Relaxed structures from a DFT study of these cases:
- the reaction HfBr* + F* + HBr(g) → HfBr2* + HF(g) at a top Hf atom (originally bonded to already come out onto the surface, 6.3 Å from its site, and has 6 F) on fluorinated monoclinic HfO2(-111), with 18.3 F per nm²
- the reaction HfBr2* + 2 F* → Hf vacancy + HfF2Br2(g) at a top Hf atom (originally bonded to already come out onto the surface, 6.3 Å from its site, and has 6 F) on fluorinated monoclinic HfO2(-111), with 18.3 F per nm²
- the reaction Hf* + 4 F* → Hf vacancy + HfF4(g) at a top Hf atom (originally bonded to already come out onto the surface, 6.3 Å from its site, and has 6 F) on fluorinated monoclinic HfO2(-111), with 18.3 F per nm²
- the reaction Hf* + 4 F* + 2 HBr(g) → Hf vacancy + HfF2Br2(g) + 2 HF(g) at a top Hf atom (originally bonded to already come out onto the surface, 6.3 Å from its site, and has 6 F) on fluorinated monoclinic HfO2(-111), with 18.3 F per nm²
- the reaction HfBr* + F* + SiBr4(g) → HfBr2* + SiFBr3(g) at a top Hf atom (originally bonded to already come out onto the surface, 6.3 Å from its site, and has 6 F) on fluorinated monoclinic HfO2(-111), with 18.3 F per nm²
- the reaction Hf* + 4 F* + 2 SiBr4(g) → Hf vacancy + HfF2Br2(g) + 2 SiFBr3(g) at a top Hf atom (originally bonded to already come out onto the surface, 6.3 Å from its site, and has 6 F) on fluorinated monoclinic HfO2(-111), with 18.3 F per nm²
- a top Hf atom (originally bonded to already come out onto the surface, 6.3 Å from its site, and has 6 F) carrying 1 Br (the surface has 1 F fewer) on fluorinated monoclinic HfO2(-111), with 18.3 F per nm²
- a top Hf atom (originally bonded to already come out onto the surface, 6.3 Å from its site, and has 6 F) carrying 2 Br (the surface has 2 F fewer) on fluorinated monoclinic HfO2(-111), with 18.3 F per nm²

They can include metastable forms and reference structures, such as a clean host or a free molecule. Learned potentials proposed many of the starting structures, and made any amorphous part.

A slab (Br2F46Hf36O48), relaxed in r2SCAN+rVV10 with the first 48 atoms held:
132
Lattice="11.8704 0 0 -4.9449 11.0328 0 0 0 30" pbc="T T F"
F 9.338 1.95 6.002
F 3.736 5.632 6
F -1.868 9.308 6
F 6.496 1.331 6.55
F 0.893 5.012 6.549
F 7.156 8.689 6.55
F 2.478 2.904 6.79
F 8.741 6.584 6.793
F 3.136 10.257 6.793
F -0.059 2.375 6.91
F 6.208 6.051 6.912
F 0.603 9.726 6.913
F 7.902 3.656 7.112
F 2.297 7.333 7.113
F -3.308 11.009 7.113
F 10.588 0.273 7.436
F 4.982 3.952 7.436
F -0.624 7.63 7.437
O 4.238 0.622 7.831
Hf 9.644 2.478 7.787
O -1.368 4.301 7.831
Hf 4.039 6.155 7.787
O 4.898 7.978 7.832
Hf -1.566 9.832 7.787
Hf 6.326 0.195 8.047
Hf 0.721 3.875 8.045
Hf 6.986 7.552 8.046
Hf 3.796 2.488 8.232
Hf -1.809 6.166 8.234
Hf 4.457 9.844 8.233
F 8.348 0.873 8.5
F 2.743 4.551 8.499
F -2.862 8.229 8.502
Hf 0.484 0.349 8.714
Hf 6.749 4.027 8.713
Hf 1.143 7.705 8.713
F 1.806 2.053 8.871
O 5.873 2.157 8.941
F 8.072 5.729 8.873
O 0.267 5.835 8.941
F 2.467 9.407 8.875
O 6.533 9.512 8.942
O -0.677 2.062 9.205
O 5.588 5.74 9.205
O -0.017 9.419 9.206
O 8.494 3.226 9.455
O 2.889 6.904 9.455
O -2.716 10.583 9.456
O 3.782 2.906 10.195
O -1.79 6.574 10.17
O 4.48 10.293 10.166
O 6.581 0.203 10.483
O 0.997 3.834 10.499
O 7.28 7.559 10.478
O 0.224 0.264 10.799
O 6.478 3.939 10.814
O 0.87 7.624 10.812
Hf 5.458 2.006 11.122
Hf -0.066 5.637 11.103
Hf 6.14 9.32 11.08
Hf -0.274 2.304 11.243
O 4.876 7.77 11.199
O 4.195 0.417 11.314
O -1.376 4.085 11.316
Hf 5.973 5.987 11.292
Hf 0.382 9.666 11.289
Hf 8.541 3.496 11.519
O 4.049 5.348 11.547
Hf 2.926 7.126 11.51
Hf -2.672 10.85 11.489
O 9.647 1.693 11.572
O -1.587 9.05 11.56
Hf 8.355 0.125 11.711
Hf -2.843 7.446 11.697
Hf 2.769 3.796 11.841
O 8.015 5.535 12.007
O 2.44 9.228 11.975
O 1.749 1.826 12.088
O 1.668 5.586 12.23
O 7.223 1.906 12.282
O -3.973 9.278 12.3
O -1.154 6.538 12.633
O 5.135 10.218 12.643
O 4.448 2.841 12.719
F -0.276 2.503 13.326
O 0.465 9.937 13.339
O 5.952 6.279 13.352
O 3.436 7.511 13.528
O 8.714 3.652 13.62
O -3.243 7.303 13.835
O -2.327 10.897 13.75
O 8.049 0.024 13.88
O 2.338 3.663 14.016
Hf 7.66 5.362 14.117
F 0.874 7.438 14.058
Hf 2.212 9.104 14.068
Hf 1.419 1.709 14.242
F -0.004 4.997 14.329
O 0.238 0.019 14.382
Hf 7.685 2.095 14.449
Hf -3.526 9.28 14.394
O 6.42 3.754 14.517
F 6.213 8.683 14.453
F 5.643 1.278 14.626
Hf -1.175 6.821 14.6
Hf 5.209 10.712 14.606
Hf 4.471 3.348 14.805
F 9.748 1.605 14.879
O -1.534 8.785 14.944
Hf 4.833 7.042 14.975
Hf -0.614 10.644 14.997
O 3.964 5.262 15.087
F 3.287 1.597 15.244
Hf 1.821 5.461 15.153
F 3.935 9.203 15.302
F 9.351 5.539 15.431
F 6.664 6.175 15.714
F 1.178 9.757 15.723
F 0.662 2.291 15.871
F 2.684 7.21 15.866
F 0.133 6.517 16.15
F 7.628 1.878 16.329
F -3.992 9.013 16.317
F 4.798 3.026 16.642
F 5.674 10.429 16.57
F 1.867 4.505 16.737
F 5.273 7.828 16.817
F -1.096 10.667 16.821
Hf 6.499 9.111 18.086
Br -4.003 10.992 18.929
Br 7.66 7.112 18.987
F 4.979 9.274 19.159

A slab (Br2F46Hf36O48), relaxed in r2SCAN+rVV10 with the first 48 atoms held:
132
Lattice="11.8704 0 0 -4.9449 11.0328 0 0 0 30" pbc="T T F"
F 9.338 1.95 6.002
F 3.736 5.632 6
F -1.868 9.308 6
F 6.496 1.331 6.55
F 0.893 5.012 6.549
F 7.156 8.689 6.55
F 2.478 2.904 6.79
F 8.741 6.584 6.793
F 3.136 10.257 6.793
F -0.059 2.375 6.91
F 6.208 6.051 6.912
F 0.603 9.726 6.913
F 7.902 3.656 7.112
F 2.297 7.333 7.113
F -3.308 11.009 7.113
F 10.588 0.273 7.436
F 4.982 3.952 7.436
F -0.624 7.63 7.437
O 4.238 0.622 7.831
Hf 9.644 2.478 7.787
O -1.368 4.301 7.831
Hf 4.039 6.155 7.787
O 4.898 7.978 7.832
Hf -1.566 9.832 7.787
Hf 6.326 0.195 8.047
Hf 0.721 3.875 8.045
Hf 6.986 7.552 8.046
Hf 3.796 2.488 8.232
Hf -1.809 6.166 8.234
Hf 4.457 9.844 8.233
F 8.348 0.873 8.5
F 2.743 4.551 8.499
F -2.862 8.229 8.502
Hf 0.484 0.349 8.714
Hf 6.749 4.027 8.713
Hf 1.143 7.705 8.713
F 1.806 2.053 8.871
O 5.873 2.157 8.941
F 8.072 5.729 8.873
O 0.267 5.835 8.941
F 2.467 9.407 8.875
O 6.533 9.512 8.942
O -0.677 2.062 9.205
O 5.588 5.74 9.205
O -0.017 9.419 9.206
O 8.494 3.226 9.455
O 2.889 6.904 9.455
O -2.716 10.583 9.456
O 3.778 2.893 10.174
O -1.807 6.594 10.172
O 4.467 10.264 10.181
O 6.587 0.176 10.437
O 0.959 3.818 10.467
O 7.288 7.571 10.522
O 0.223 0.262 10.808
O 6.488 3.937 10.812
O 0.854 7.64 10.787
Hf 5.496 1.973 11.05
Hf -0.109 5.637 11.089
Hf 6.157 9.328 11.107
Hf -0.304 2.297 11.247
O 4.889 7.771 11.225
Hf 0.355 9.658 11.22
O 4.212 0.423 11.301
O -1.398 4.072 11.348
Hf 5.974 5.986 11.302
O 4.04 5.364 11.514
Hf 2.918 7.135 11.505
Hf -2.673 10.865 11.538
O 9.625 1.676 11.564
Hf 8.519 3.475 11.555
O -1.564 9.063 11.599
Hf 8.348 0.104 11.738
Hf 2.727 3.838 11.765
Hf -2.856 7.468 11.76
O 8.018 5.543 12.047
O 2.337 9.23 12.038
O 1.715 1.852 12.101
O 1.661 5.605 12.111
O 7.193 1.849 12.271
O -3.952 9.316 12.371
O 4.515 2.938 12.596
O -1.185 6.517 12.624
O 5.118 10.221 12.655
F -0.295 2.485 13.353
O 5.902 6.124 13.388
F 0.418 10.087 13.357
O 3.491 7.513 13.519
O 8.588 3.575 13.635
O 2.662 0.027 13.68
O 2.426 3.636 13.881
O -3.22 7.336 13.893
F 0.752 7.638 13.879
O 3.052 10.974 13.905
Hf 2.237 9.021 14.123
Hf 1.423 1.709 14.215
F 0.134 5.079 14.242
Hf 7.692 5.343 14.157
O 0.194 0.083 14.447
Hf 7.522 1.989 14.546
Hf 4.529 3.168 14.529
F 6.149 8.654 14.465
Hf -1.117 6.858 14.583
Hf -3.479 9.36 14.559
Hf 5.176 10.625 14.64
O 5.5 1.335 14.69
O 6.41 3.761 14.728
F 9.676 1.515 14.887
O -1.456 8.824 14.946
Hf 4.765 6.835 14.994
O 3.946 5.029 15.308
Hf -0.688 10.792 15.316
F -2.435 5.497 15.385
F 3.844 9.151 15.403
F 3.193 1.842 15.502
Hf 1.784 5.039 15.505
F 0.871 2.999 15.702
F 6.678 6.163 15.731
F 2.542 7.005 15.7
F 1.083 9.655 15.677
F -2.705 10.69 16.022
F 0.151 6.4 16.156
F 7.753 8.635 16.34
F 7.659 1.788 16.425
F 5.698 10.283 16.591
F 5.11 7.641 16.827
F 4.522 0.093 17.139
F 1.998 4.63 17.31
Hf 6.425 8.867 18.086
Br 7.402 6.809 19.072
F 4.865 9.133 19.085
Br -4.015 10.641 19.055

A slab (Br2F46Hf36O48), relaxed in r2SCAN+rVV10 with the first 48 atoms held:
132
Lattice="11.8704 0 0 -4.9449 11.0328 0 0 0 30" pbc="T T F"
F 9.338 1.95 6.002
F 3.736 5.632 6
F -1.868 9.308 6
F 6.496 1.331 6.55
F 0.893 5.012 6.549
F 7.156 8.689 6.55
F 2.478 2.904 6.79
F 8.741 6.584 6.793
F 3.136 10.257 6.793
F -0.059 2.375 6.91
F 6.208 6.051 6.912
F 0.603 9.726 6.913
F 7.902 3.656 7.112
F 2.297 7.333 7.113
F -3.308 11.009 7.113
F 10.588 0.273 7.436
F 4.982 3.952 7.436
F -0.624 7.63 7.437
O 4.238 0.622 7.831
Hf 9.644 2.478 7.787
O -1.368 4.301 7.831
Hf 4.039 6.155 7.787
O 4.898 7.978 7.832
Hf -1.566 9.832 7.787
Hf 6.326 0.195 8.047
Hf 0.721 3.875 8.045
Hf 6.986 7.552 8.046
Hf 3.796 2.488 8.232
Hf -1.809 6.166 8.234
Hf 4.457 9.844 8.233
F 8.348 0.873 8.5
F 2.743 4.551 8.499
F -2.862 8.229 8.502
Hf 0.484 0.349 8.714
Hf 6.749 4.027 8.713
Hf 1.143 7.705 8.713
F 1.806 2.053 8.871
O 5.873 2.157 8.941
F 8.072 5.729 8.873
O 0.267 5.835 8.941
F 2.467 9.407 8.875
O 6.533 9.512 8.942
O -0.677 2.062 9.205
O 5.588 5.74 9.205
O -0.017 9.419 9.206
O 8.494 3.226 9.455
O 2.889 6.904 9.455
O -2.716 10.583 9.456
O 3.78 2.891 10.175
O -1.807 6.597 10.17
O 4.465 10.264 10.183
O 6.59 0.174 10.441
O 0.958 3.818 10.467
O 7.287 7.572 10.519
O 0.222 0.263 10.807
O 6.491 3.936 10.814
O 0.853 7.64 10.786
Hf 5.499 1.972 11.051
Hf -0.111 5.639 11.09
Hf 6.157 9.329 11.105
Hf -0.305 2.296 11.247
O 4.891 7.771 11.22
Hf 0.356 9.657 11.225
O 4.214 0.424 11.299
O -1.4 4.072 11.345
Hf 5.972 5.987 11.303
O 4.039 5.364 11.507
Hf 2.918 7.136 11.502
Hf -2.673 10.866 11.535
O 9.624 1.675 11.568
Hf 8.52 3.474 11.557
O -1.562 9.064 11.603
Hf 8.35 0.096 11.747
Hf 2.727 3.84 11.761
Hf -2.858 7.471 11.758
O 2.336 9.227 12.046
O 1.717 1.85 12.097
O 1.66 5.607 12.108
O 8.013 5.55 12.05
O 7.195 1.84 12.28
O -3.954 9.319 12.369
O 4.524 2.948 12.596
O -1.199 6.511 12.619
O 5.122 10.217 12.658
F -0.286 2.493 13.35
O 5.892 6.117 13.393
F 0.427 10.104 13.362
O 3.505 7.511 13.504
O 8.572 3.582 13.633
O 2.666 0.03 13.673
F 0.723 7.66 13.837
O 2.42 3.636 13.871
O -3.219 7.349 13.898
O 3.057 10.954 13.927
Hf 2.239 8.999 14.134
Hf 1.43 1.711 14.212
F 0.125 5.087 14.222
Hf 7.684 5.355 14.157
O 0.196 0.088 14.449
Hf 7.523 1.993 14.549
Hf 4.535 3.187 14.526
F 6.156 8.659 14.502
Hf -1.125 6.866 14.578
Hf -3.467 9.374 14.558
Hf 5.176 10.628 14.643
O 5.506 1.352 14.68
F 9.68 1.526 14.843
O 6.415 3.777 14.773
Hf 4.755 6.85 15.003
O -1.452 8.833 14.955
O 3.924 5.053 15.274
Hf -0.671 10.805 15.31
F -2.442 5.498 15.378
F 3.89 9.093 15.398
F 3.202 1.865 15.491
Hf 1.767 5.034 15.486
F 2.454 7.03 15.615
F 0.868 3.007 15.698
F 6.694 6.253 15.716
F 1.088 9.652 15.684
F -2.675 10.724 16.009
F 0.12 6.38 16.153
F 7.685 1.747 16.42
F 7.748 8.752 16.369
F 5.656 10.386 16.616
F 4.551 0.145 17.124
F 2.014 4.649 17.294
Br 4.828 7.389 17.63
Hf 6.744 9.399 18.229
F -4.118 10.985 18.26
Br 8.225 7.817 19.449
F 5.46 9.872 19.511
